Relaxed structures: I4/mcm Ba3SiO5(112) on F-43m BeSe(110)

1 cell of Ba3SiO5(112) on 4 of BeSe(110), with [11-1] along [1-10]; the film is strained by +0.5% and −4.2% in the plane and +1.2% along its normal. The learned potential PET-MAD placed the film on the substrate, for up to three pairs of terminations. DFT then relaxed up to 6 Å on each side of the interface, with the rest of the substrate held and the rest of the film rigid, and the same atoms of each slab alone.

The interface (30 Ba, 40 Be, 50 O, 40 Se and 10 Si atoms), relaxed in r2SCAN+rVV10:
170
Lattice="7.291 0 0 0 10.311 0 0 0 51.2" pbc="T T F"
Se 0.002 1.208 6.708
Se 3.648 1.208 6.708
Se 0.002 6.363 6.708
Se 3.648 6.363 6.708
Be 1.825 2.209 7.256
Be 5.47 2.209 7.256
Be 1.825 7.365 7.256
Be 5.47 7.365 7.256
Be 0.003 0.011 8.586
Be 3.648 0.011 8.586
Se 1.824 3.871 8.648
Se 5.47 3.871 8.648
Be 0.003 5.167 8.586
Be 3.648 5.167 8.586
Se 1.824 9.027 8.648
Se 5.47 9.027 8.648
Se 0.001 1.28 10.455
Se 3.646 1.28 10.455
Be 1.824 2.573 10.477
Be 5.47 2.573 10.477
Se 0.001 6.436 10.455
Se 3.646 6.436 10.455
Be 1.824 7.729 10.477
Be 5.47 7.729 10.477
Be 0 0 12.277
Be 3.646 0 12.277
Se 1.823 3.867 12.277
Se 5.468 3.867 12.277
Be 0 5.155 12.277
Be 3.646 5.155 12.277
Se 1.823 9.022 12.277
Se 5.468 9.022 12.277
Se 0 1.289 14.099
Se 3.646 1.289 14.099
Be 1.823 2.578 14.099
Be 5.468 2.578 14.099
Se 0 6.444 14.099
Se 3.646 6.444 14.099
Be 1.823 7.733 14.099
Be 5.468 7.733 14.099
Be 0 0 15.922
Be 3.646 0 15.922
Se 1.823 3.867 15.922
Se 5.468 3.867 15.922
Be 0 5.155 15.922
Be 3.646 5.155 15.922
Se 1.823 9.022 15.922
Se 5.468 9.022 15.922
Se 0 1.289 17.745
Se 3.646 1.289 17.745
Be 1.823 2.578 17.745
Be 5.468 2.578 17.745
Se 0 6.444 17.745
Se 3.646 6.444 17.745
Be 1.823 7.733 17.745
Be 5.468 7.733 17.745
Be 3.635 10.305 19.548
Se 1.815 3.861 19.581
Se 5.467 3.863 19.562
Be 3.641 5.152 19.55
Be 7.287 5.162 19.567
Se 1.814 9.007 19.582
Se 5.461 9.011 19.576
Be 7.286 10.305 19.553
Se 3.628 1.306 21.365
Se 7.282 1.295 21.389
Be 5.45 2.598 21.421
Se 3.636 6.456 21.392
Se 7.28 6.455 21.417
Be 1.802 2.604 21.459
Be 1.815 7.75 21.463
Be 5.467 7.763 21.458
Be 3.606 4.758 22.729
Be 0.009 9.958 22.791
Be 3.659 9.985 22.765
Be 7.24 4.857 22.9
Se 5.417 3.779 23.28
Se 5.471 8.979 23.331
Se 1.786 3.802 23.353
Se 1.844 8.97 23.352
Ba 4.099 6.798 25.834
Ba 6.966 2.316 26.062
O 6.33 4.913 26.108
Ba 2.554 10.122 26.944
O 4.951 8.722 27.008
O 4.922 1.054 27.068
O 7.282 10.15 27.105
O 1.789 2.337 27.395
O 2.335 7.4 27.375
Si 5.774 4.883 27.642
Si 5.724 10.031 27.564
O 4.154 4.959 27.684
Ba 1.63 4.908 27.922
O 6.323 3.518 28.366
O 6.376 6.129 28.5
O 5.73 9.978 29.207
Ba 0.483 8.126 29.291
Ba 4.074 2.352 29.35
Ba 0.458 1.574 29.519
Ba 4.132 7.464 29.506
O 2.617 10.038 29.697
O 1.813 3.574 30.613
O 1.814 6.204 30.618
Ba 6.632 4.881 30.887
O 4.097 4.888 31.021
Si 2.501 4.887 31.306
Si 2.435 10.031 31.337
O 6.102 2.292 31.372
O 6.152 7.476 31.374
O 0.841 10.033 31.645
Ba 5.616 10.032 31.836
O 3.139 1.036 32.011
O 3.137 8.719 32.015
O 2.304 4.875 32.945
Ba 0.802 2.277 33.242
Ba 4.447 3.002 33.245
Ba 4.447 6.751 33.241
Ba 0.802 7.476 33.244
O 6.589 4.875 33.541
O 5.757 1.035 34.473
O 5.753 8.72 34.471
Ba 3.278 10.031 34.65
O 0.762 10.029 34.841
Si 6.458 10.031 35.147
O 2.79 2.298 35.16
Si 6.415 4.877 35.172
O 2.792 7.455 35.16
O 4.82 4.877 35.477
Ba 2.304 4.877 35.668
O 7.116 3.564 35.848
O 7.118 6.192 35.843
O 6.283 10.031 36.778
Ba 1.135 1.595 37.074
Ba 4.781 2.321 37.077
Ba 4.781 7.432 37.074
Ba 1.135 8.157 37.078
O 3.277 10.03 37.374
O 2.441 3.564 38.304
O 2.445 6.191 38.306
Ba 7.257 4.876 38.483
O 4.741 4.874 38.674
O 6.771 2.3 38.992
Si 3.146 4.876 38.98
O 6.769 7.453 38.993
Si 3.103 10.032 39.005
O 1.504 10.044 39.294
Ba 6.259 10.023 39.446
O 3.793 1.035 39.694
O 3.781 8.712 39.697
O 2.968 4.863 40.622
Ba 5.129 3.016 40.831
Ba 1.448 7.458 40.815
Ba 1.49 2.223 40.908
Ba 5.096 6.791 41.028
O 7.14 4.989 41.123
O 6.545 1.075 41.931
O 6.498 8.77 41.881
Ba 3.974 10 42.432
O 1.462 9.956 42.545
Si 7.139 10.051 42.667
Si 7.139 4.866 42.763
O 3.842 2.226 43.015
O 3.244 7.501 42.986
O 0.641 3.511 43.204
O 5.578 4.747 43.207
Ba 3.026 4.744 43.35
O 0.625 6.137 43.395
O 6.683 10.062 44.226
Ba 5.931 2.273 44.317
Ba 1.433 8.106 44.471

The strained slab of I4/mcm Ba3SiO5(112) alone (30 Ba, 50 O and 10 Si atoms), relaxed in r2SCAN+rVV10:
90
Lattice="7.291 0 0 0 10.311 0 0 0 32" pbc="T T F"
Ba 4.141 6.781 6.696
Ba 6.903 2.352 6.865
O 6.199 4.878 6.946
O 4.949 8.782 7.756
Ba 2.553 10.163 7.82
O 4.92 1.099 7.961
O 7.279 10.19 7.954
O 1.721 2.39 8.125
O 2.337 7.411 8.171
Si 5.721 10.053 8.398
Si 5.733 4.88 8.506
O 4.117 4.973 8.609
Ba 1.602 4.925 8.761
O 6.317 3.537 9.232
O 6.362 6.154 9.305
O 5.714 9.931 10.036
Ba 0.478 8.135 10.135
Ba 4.084 2.379 10.247
Ba 0.444 1.591 10.336
Ba 4.126 7.47 10.348
O 2.603 10.056 10.536
O 1.804 3.584 11.445
O 1.81 6.213 11.453
Ba 6.624 4.899 11.729
O 4.089 4.891 11.873
Si 2.491 4.896 12.145
O 6.076 2.294 12.176
O 6.138 7.483 12.198
Si 2.417 10.043 12.177
O 0.823 10.044 12.482
Ba 5.598 10.043 12.673
O 3.121 1.047 12.848
O 3.119 8.73 12.853
O 2.286 4.886 13.783
Ba 0.784 2.288 14.079
Ba 4.429 3.013 14.082
Ba 4.429 6.762 14.079
Ba 0.783 7.487 14.082
O 6.571 4.886 14.379
O 5.739 1.046 15.311
O 5.735 8.731 15.309
Ba 3.26 10.043 15.488
O 0.744 10.04 15.679
O 2.771 2.309 15.997
Si 6.397 4.888 16.009
O 2.773 7.466 15.997
Si 6.44 10.042 15.985
O 4.802 4.888 16.315
Ba 2.286 4.888 16.506
O 7.098 3.575 16.686
O 7.1 6.203 16.681
O 6.265 10.042 17.615
Ba 1.117 1.606 17.912
Ba 4.763 2.332 17.915
Ba 4.763 7.444 17.912
Ba 1.117 8.168 17.915
O 3.259 10.042 18.212
O 2.423 3.575 19.142
O 2.427 6.202 19.144
Ba 7.239 4.887 19.321
O 4.723 4.885 19.512
O 6.753 2.311 19.83
Si 3.127 4.887 19.817
O 6.751 7.464 19.83
Si 3.085 10.043 19.842
O 1.486 10.056 20.132
Ba 6.24 10.034 20.283
O 3.775 1.046 20.531
O 3.763 8.723 20.534
O 2.949 4.874 21.46
Ba 1.472 2.234 21.746
Ba 5.11 3.027 21.668
Ba 1.43 7.469 21.653
Ba 5.078 6.802 21.866
O 7.122 5 21.961
O 6.479 8.781 22.718
O 6.527 1.086 22.769
Ba 3.956 10.011 23.27
O 1.444 9.967 23.383
Si 7.12 10.062 23.505
Si 7.121 4.877 23.6
O 3.225 7.512 23.824
O 3.824 2.237 23.853
O 0.622 3.522 24.041
O 5.56 4.758 24.044
Ba 3.008 4.755 24.187
O 0.607 6.148 24.232
O 6.665 10.073 25.064
Ba 5.913 2.284 25.154
Ba 1.415 8.117 25.308
